Relaxed structures from a DFT study of the aqueous cleavage of the Si-O bond of Si(OH)3-OAl(OH)2(H2O) (a cluster model of a silicate of Al) by HF with H3O⁺; 3 further explicit waters, its parts already together

They can include metastable forms and fragments. Learned potentials proposed many of the starting structures.

The reactants' complex (1 Al, 1 F, 17 H, 11 O and 1 Si atoms, charge +1, singlet), relaxed in B3LYP-D4 in a continuum of water:
31
pbc="F F F"
O 0.945 1.42 0.722
Al -0.059 0.681 -0.579
O 1.307 0.91 -1.921
O -1.084 1.843 -1.626
O -0.027 -1.047 -0.772
Si 0.324 -2.511 -0.25
O -0.081 -3.701 -1.31
O -0.389 -2.877 1.176
O 1.976 -2.584 -0.139
F 0.82 0.975 3.027
O -2.937 2.943 -0.151
O -1.617 0.624 0.542
O 3.301 -0.725 -1.645
O -1.132 -0.756 2.732
H 1.862 1.638 0.498
H 2.105 0.281 -1.857
H -1.832 2.373 -1.214
H -0.732 2.319 -2.395
H -1.014 -3.956 -1.369
H -0.633 -2.139 1.786
H 2.392 -3.406 0.159
H 1.655 1.799 -2.096
H -2.178 1.42 0.654
H -3.869 2.928 -0.423
H -2.777 3.838 0.191
H 0.878 1.195 1.937
H -1.564 0.122 1.407
H 2.912 -1.464 -1.116
H 3.593 -1.128 -2.477
H -0.396 -0.168 3.038
H -1.751 -0.848 3.472

The products' complex (1 Al, 1 F, 17 H, 11 O and 1 Si atoms, charge +1, singlet), relaxed in B3LYP-D4 in a continuum of water:
31
pbc="F F F"
O -2.336 1.08 2.535
Al -1.427 0.748 1.075
O 0.37 0.278 1.226
O -1.818 -1.191 1.167
O -2.018 0.783 -0.603
Si 0.077 -1.878 -2.015
O -0.234 -2.564 -0.569
O -0.991 -0.748 -2.392
O 1.596 -1.27 -2.092
F -0.034 -3.033 -3.128
O 1.353 -2.22 1.544
O 0.479 3.224 -1.136
O -0.919 2.618 0.98
O 2.06 1.047 -0.637
H -2.721 0.332 3.007
H 1.037 0.651 0.573
H -2.756 -1.44 1.17
H -1.37 -1.77 0.499
H 0.461 -2.575 0.141
H -1.401 -0.143 -1.676
H 2.362 -1.865 -2.051
H 2.322 -2.257 1.488
H 0.675 -0.645 1.431
H -2.104 1.654 -1.015
H 1.116 -2.743 2.327
H 1.151 2.504 -1.078
H 0.981 4.053 -1.11
H -0.547 3.03 1.776
H -0.37 2.928 0.189
H 2.013 0.263 -1.231
H 2.994 1.148 -0.395

An intermediate (1 Al, 1 F, 17 H, 11 O and 1 Si atoms, charge +1, singlet), relaxed in B3LYP-D4 in a continuum of water:
31
pbc="F F F"
O 0.89 1.721 0.694
Al -0.409 0.82 -0.279
O 0.733 0.611 -1.78
O -1.453 1.914 -1.318
O -0.556 -0.881 -0.049
Si -0.33 -2.035 1.082
O -1.36 -3.35 1.23
O 0.829 -1.747 2.293
O 0.774 -2.939 0.062
F -1.469 -1.14 2.227
O -1.068 2.492 -3.785
O -1.661 1.152 1.164
O 2.202 -1.49 -1.63
O 1.206 0.808 3.034
H 1.769 1.831 0.297
H 1.352 -0.206 -1.768
H -2.277 2.312 -0.997
H -1.316 2.141 -2.306
H -2.109 -3.181 1.818
H 1.701 -2.093 2.056
H 1.054 -3.803 0.391
H 1.194 1.355 -2.197
H -1.603 1.937 1.731
H -1.489 3.329 -4.041
H -1.45 1.827 -4.382
H 1.022 1.419 1.68
H -1.688 0.332 1.743
H 1.693 -2.092 -1.009
H 2.268 -1.972 -2.469
H 0.511 1.086 3.651
H 1.039 -0.158 2.855

An intermediate (1 Al, 1 F, 17 H, 11 O and 1 Si atoms, charge +1, singlet), relaxed in B3LYP-D4 in a continuum of water:
31
pbc="F F F"
O -1.796 0.41 2.849
Al -0.895 0.088 1.388
O 0.953 0.089 1.45
O -0.873 -1.83 1.608
O -1.571 -0.209 -0.295
Si -1.115 -1.205 -1.834
O -1.153 -2.551 -0.826
O -2.492 -0.546 -2.495
O 0.346 -0.424 -1.973
F -0.799 -2.175 -3.191
O 2.181 -1.498 -0.189
O 2.502 2.22 0.965
O -0.952 1.974 0.959
O 0.675 2.197 -1.081
H -2.029 -0.354 3.391
H 1.479 0.929 1.349
H -0.93 -2.315 0.726
H -0.191 -2.252 2.154
H -0.888 -3.385 -1.242
H -2.667 -0.82 -3.407
H 0.427 0.482 -1.597
H 1.616 -1.242 -0.956
H 1.445 -0.61 0.901
H -2.234 0.452 -0.549
H 2.043 -2.45 -0.072
H 2.469 2.996 1.548
H 3.441 1.982 0.906
H -0.759 2.618 1.659
H -0.407 2.22 0.153
H 0.685 2.892 -1.757
H 1.488 2.316 -0.54

An intermediate (1 Al, 1 F, 17 H, 11 O and 1 Si atoms, charge +1, singlet), relaxed in B3LYP-D4 in a continuum of water:
31
pbc="F F F"
O 1.847 -0.408 2.191
Al 0.922 0.603 0.993
O -0.79 0.586 1.608
O 1.469 2.24 0.839
O 1.05 -0.236 -0.492
Si 0.329 -1.183 -1.572
O -0.278 0.55 -2.593
O -1.302 -1.466 -1.4
O 1.071 -1.485 -3.016
F 0.718 -2.677 -0.873
O -0.13 2.883 -1.266
O -1.993 -1.683 1.271
O -2.265 2.287 0.346
O 1.752 -2.871 1.655
H 1.851 -0.213 3.143
H -1.412 1.272 1.176
H 0.55 2.833 -0.545
H 1.425 2.843 1.593
H 0.159 0.655 -3.453
H -1.879 -0.79 -1.785
H 1.495 -2.354 -3.079
H -1.27 -0.312 1.57
H -1.534 -2.438 1.672
H -0.176 1.42 -2.113
H 0.048 3.692 -1.769
H -1.814 -1.753 0.303
H 1.135 -3.365 2.218
H -2.557 3.05 0.868
H -1.597 2.641 -0.292
H 1.354 -2.877 0.757
H 1.822 -1.442 2.045

An intermediate (1 Al, 1 F, 17 H, 11 O and 1 Si atoms, charge +1, singlet), relaxed in B3LYP-D4 in a continuum of water:
31
pbc="F F F"
O 1.173 -0.098 -2.312
Al 0.843 0.701 -0.812
O 1.976 1.844 -0.151
O -0.806 1.406 -0.994
O 0.709 -0.486 0.575
Si 0.791 -0.328 2.278
O 0.034 1.023 2.874
O 2.363 0.738 2.062
O 1.782 -1.335 3.13
F -0.577 -1.265 2.482
O -0.776 -1.855 -2.822
O -2.488 0.237 -2.55
O -1.928 2.099 1.225
O -0.545 -2.503 -0.213
H 2.077 -0.38 -2.509
H 1.982 2.785 -0.368
H -1.297 1.69 -0.145
H -1.483 0.978 -1.633
H 0.592 1.794 3.056
H 2.352 1.326 1.218
H 1.35 -2.122 3.494
H 3.203 0.249 2.081
H -0.64 -2.465 -3.562
H 0.027 -1.266 -2.776
H 0.156 -1.343 0.27
H -2.645 0.709 -3.382
H -1.984 -0.579 -2.795
H -1.327 1.706 1.9
H -2.788 1.675 1.367
H -1.424 -2.554 0.197
H -0.704 -2.38 -1.186
